Relaxed structures from a DFT study of one Au atom on free-standing monolayer 1H-WS2 with one S vacancy in the upper face

They can include metastable forms and reference structures, such as a clean host or a free molecule. Learned potentials proposed many of the starting structures, and made any amorphous part.

A slab (AuS53W27, net moment 1 μB), relaxed in r2SCAN+rVV10:
81
Lattice="14.2655 8.2362 0 -14.2655 8.2362 0 0 0 17" pbc="T T F"
S -1.596 2.769 6.742
S 1.594 2.769 6.742
S -0.001 10.992 6.747
S -1.598 13.726 6.723
S 1.596 13.726 6.723
S -0.001 0.014 6.79
S -4.755 2.767 6.767
S 4.753 2.767 6.767
S -9.518 5.517 6.762
S -6.347 5.513 6.763
S -3.177 5.513 6.759
S -0.001 5.514 6.755
S 3.175 5.514 6.758
S 6.345 5.514 6.763
S 9.516 5.517 6.762
S -11.111 8.271 6.754
S -7.937 8.262 6.764
S -4.766 8.256 6.76
S -1.591 8.254 6.751
S 1.589 8.254 6.751
S 4.764 8.256 6.76
S 7.935 8.262 6.764
S 11.109 8.271 6.755
S -6.345 11.004 6.761
S -3.179 10.995 6.75
S 3.177 10.995 6.75
S 6.343 11.004 6.761
W -1.576 0.978 8.311
W 1.574 0.978 8.311
W -6.342 3.685 8.327
W -3.168 3.688 8.326
W -0.001 3.677 8.316
W 3.166 3.688 8.326
W 6.34 3.685 8.327
W -11.12 6.43 8.314
W -7.933 6.43 8.326
W -4.761 6.428 8.325
W -1.59 6.428 8.317
W 1.588 6.428 8.317
W 4.759 6.428 8.325
W 7.93 6.43 8.326
W 11.118 6.43 8.314
W -9.521 9.175 8.329
W -6.348 9.174 8.326
W -3.175 9.17 8.318
W -0.001 9.166 8.312
W 3.173 9.17 8.318
W 6.346 9.174 8.326
W 9.519 9.175 8.329
W -4.755 11.917 8.32
W -1.591 11.909 8.306
W 1.589 11.909 8.306
W 4.752 11.917 8.32
W -0.001 14.598 8.265
S -4.754 2.772 9.89
S -1.57 2.777 9.893
S 1.568 2.777 9.893
S 4.752 2.772 9.89
S -9.527 5.517 9.878
S -6.347 5.515 9.89
S -3.171 5.519 9.887
S -0.001 5.514 9.877
S 3.169 5.519 9.887
S 6.344 5.515 9.89
S 9.525 5.517 9.878
S -11.132 8.26 9.878
S -7.935 8.258 9.891
S -4.759 8.259 9.886
S -1.586 8.257 9.879
S 1.584 8.257 9.879
S 4.757 8.259 9.886
S 7.933 8.258 9.891
S 11.13 8.26 9.878
S -6.339 11.006 9.888
S -3.169 11.001 9.88
S -0.001 10.996 9.87
S 3.167 11.001 9.88
S 6.337 11.006 9.888
S -1.57 13.747 9.872
S 1.567 13.748 9.871
Au -0.001 0.007 10.277

A slab (AuS53W27, net moment 1 μB), relaxed in r2SCAN+rVV10:
81
Lattice="14.2655 8.2362 0 -14.2655 8.2362 0 0 0 17" pbc="T T F"
Au 11.027 8.252 5.769
S 0 0.001 7.941
S -1.596 2.726 8.043
S 1.597 2.729 8.044
S -11.105 8.256 8.044
S -1.566 13.724 8.045
S 1.562 13.726 8.044
S 4.758 2.747 8.094
S -9.51 5.49 8.084
S -6.341 5.491 8.104
S -3.173 5.484 8.098
S 0 5.493 8.083
S 3.172 5.486 8.097
S 6.34 5.492 8.104
S 9.509 5.489 8.085
S -7.929 8.24 8.098
S -4.756 8.234 8.109
S -1.588 8.235 8.103
S 1.585 8.236 8.103
S 4.754 8.236 8.109
S 7.927 8.241 8.099
S 11.104 8.256 8.081
S -6.341 10.979 8.103
S -3.166 10.981 8.099
S -0.001 10.977 8.094
S 3.163 10.982 8.098
S 6.338 10.98 8.105
S 9.505 10.983 8.095
W -1.51 0.873 9.564
W 1.515 0.876 9.557
W -3.161 3.638 9.649
W 0.001 3.627 9.612
W 3.16 3.642 9.648
W -11.127 6.424 9.612
W -9.533 9.152 9.648
W -1.574 11.913 9.649
W 1.571 11.915 9.648
W -3.141 14.653 9.62
W -0.004 14.724 9.559
W -6.341 3.66 9.666
W 6.338 3.659 9.664
W -7.936 6.409 9.658
W -4.754 6.4 9.668
W -1.584 6.395 9.657
W 1.583 6.396 9.657
W 4.752 6.401 9.668
W 7.935 6.41 9.659
W -6.347 9.15 9.668
W -3.168 9.154 9.668
W -0.001 9.152 9.663
W 3.166 9.156 9.668
W 6.343 9.151 9.67
W 9.525 9.155 9.658
W -4.75 11.901 9.659
W 4.745 11.903 9.658
S -4.742 2.74 11.224
S -1.533 2.66 11.171
S 1.537 2.66 11.168
S 4.74 2.737 11.219
S 0 5.449 11.202
S -9.549 5.512 11.202
S -6.35 5.493 11.227
S -3.159 5.467 11.221
S 3.158 5.468 11.221
S 6.347 5.491 11.226
S -11.196 8.237 11.168
S -7.952 8.237 11.222
S -4.756 8.235 11.231
S -1.583 8.227 11.225
S 1.581 8.229 11.225
S 4.752 8.236 11.231
S 7.945 8.236 11.227
S 11.192 8.235 11.178
S -6.337 10.986 11.227
S -3.158 11 11.222
S -0.001 10.997 11.219
S 3.154 11.003 11.222
S 6.333 10.988 11.227
S -4.722 13.744 11.207
S -1.536 13.808 11.173
S 1.533 13.813 11.167

A slab (AuS53W27, net moment 1 μB), relaxed in r2SCAN+rVV10:
81
Lattice="14.2655 8.2362 0 -14.2655 8.2362 0 0 0 17" pbc="T T F"
Au -0.046 0.03 5.722
S -0.002 0.022 8.041
S -4.76 2.77 8.143
S -1.6 2.75 8.093
S 1.599 2.751 8.093
S 4.759 2.77 8.143
S -9.511 5.513 8.132
S -3.174 5.508 8.146
S -0.001 5.512 8.132
S 3.173 5.508 8.145
S 9.51 5.513 8.132
S -11.103 8.279 8.092
S -7.928 8.263 8.145
S 7.927 8.263 8.146
S 11.102 8.279 8.093
S -3.166 11.003 8.145
S 0 10.998 8.143
S 3.165 11.003 8.145
S -1.564 13.745 8.093
S 1.563 13.745 8.093
S -6.341 5.514 8.151
S 6.34 5.514 8.151
S -4.756 8.258 8.157
S -1.587 8.257 8.151
S 1.586 8.257 8.151
S 4.755 8.258 8.157
S -6.339 11.003 8.15
S 6.338 11.003 8.151
W -1.527 0.903 9.616
W 1.526 0.903 9.615
W -0.001 14.732 9.615
W 0 3.646 9.662
W -6.341 3.683 9.712
W -3.163 3.666 9.698
W 3.162 3.666 9.698
W 6.34 3.683 9.712
W -11.127 6.446 9.662
W -7.935 6.432 9.705
W -4.754 6.423 9.716
W -1.585 6.417 9.706
W 1.584 6.417 9.706
W 4.753 6.423 9.716
W 7.934 6.432 9.706
W 11.126 6.446 9.662
W -9.529 9.175 9.698
W -6.345 9.174 9.716
W -3.168 9.177 9.716
W 0 9.173 9.712
W 3.167 9.177 9.716
W 6.344 9.174 9.716
W 9.528 9.175 9.698
W -4.747 11.924 9.706
W -1.575 11.934 9.698
W 1.574 11.934 9.698
W 4.746 11.925 9.706
S -1.54 2.688 11.221
S 1.539 2.687 11.221
S -9.547 5.534 11.25
S 0 5.471 11.25
S 9.546 5.533 11.25
S -11.188 8.259 11.221
S 11.187 8.258 11.221
S -1.539 13.828 11.221
S 1.538 13.828 11.221
S -4.744 2.76 11.268
S 4.743 2.76 11.267
S -6.349 5.514 11.274
S -3.161 5.492 11.27
S 3.16 5.492 11.27
S 6.348 5.514 11.274
S -1.583 8.25 11.274
S 1.582 8.25 11.274
S -7.948 8.26 11.27
S -4.756 8.258 11.278
S 4.755 8.258 11.278
S 7.947 8.259 11.27
S -6.335 11.01 11.274
S -3.158 11.022 11.27
S 0 11.017 11.267
S 3.157 11.022 11.27
S 6.334 11.01 11.274

A slab (AuS53W27, net moment 1 μB), relaxed in r2SCAN+rVV10:
81
Lattice="14.2655 8.2362 0 -14.2655 8.2362 0 0 0 17" pbc="T T F"
S 13.549 7.849 6.436
S 10.766 8.15 7.034
S -1.797 13.515 7.041
S -1.603 2.746 7.109
S 1.593 13.763 7.123
S 1.649 2.962 7.213
S 9.315 5.377 7.192
S -0.002 5.573 7.245
S 3.152 5.704 7.248
S -10.777 8.172 7.231
S 7.788 8.19 7.249
S 9.48 10.947 7.222
S -0.035 10.99 7.219
S -6.276 5.418 7.288
S 6.231 5.429 7.32
S -9.439 5.46 7.277
S -3.156 5.462 7.257
S -7.706 8.106 7.262
S -4.708 8.177 7.313
S -1.594 8.246 7.273
S 1.554 8.321 7.277
S 4.712 8.29 7.303
S -6.432 10.911 7.328
S -3.262 10.903 7.253
S 3.146 11.019 7.255
S 6.331 10.968 7.275
S -9.648 10.889 7.457
Au 0.862 0.592 7.823
W 12.495 8.922 8.395
W -0.284 14.661 8.401
W 10.956 6.329 8.635
W -3.15 3.573 8.754
W -0.038 3.713 8.763
W -1.585 6.408 8.825
W 7.837 6.367 8.824
W 9.423 9.091 8.757
W -0.032 9.209 8.83
W -4.823 11.847 8.828
W 7.948 11.835 8.836
W -1.662 11.871 8.758
W 4.75 11.892 8.831
W 1.52 11.979 8.752
W 3.19 14.624 8.781
W 3.096 4.051 8.912
W -7.817 6.324 8.875
W -4.705 6.334 8.863
W 1.557 6.518 8.857
W 4.717 6.484 8.89
W -9.149 8.885 8.931
W -6.261 9.079 8.907
W -3.16 9.126 8.859
W 3.125 9.225 8.853
W 6.302 9.164 8.854
W -11.452 9.814 8.947
W -7.984 11.856 8.915
S -1.519 2.435 10.148
S 11.124 8.142 10.172
S -1.638 13.83 10.172
S 1.36 13.956 10.164
S 9.483 5.479 10.333
S 1.538 2.921 10.446
S -6.26 5.378 10.436
S -3.112 5.371 10.379
S -0.034 5.497 10.378
S 6.299 5.481 10.441
S -4.664 8.163 10.45
S -1.571 8.237 10.409
S 7.9 8.204 10.386
S 1.531 8.344 10.421
S 4.718 8.327 10.438
S -9.625 10.913 10.432
S 9.562 10.891 10.352
S -6.356 10.956 10.449
S -3.192 10.994 10.39
S 6.335 10.982 10.413
S -0.041 11.081 10.35
S 3.086 11.089 10.375
S 4.746 13.695 10.376
S 3.127 5.729 10.537
S -10.906 8.099 10.481
S -7.695 8.07 10.564
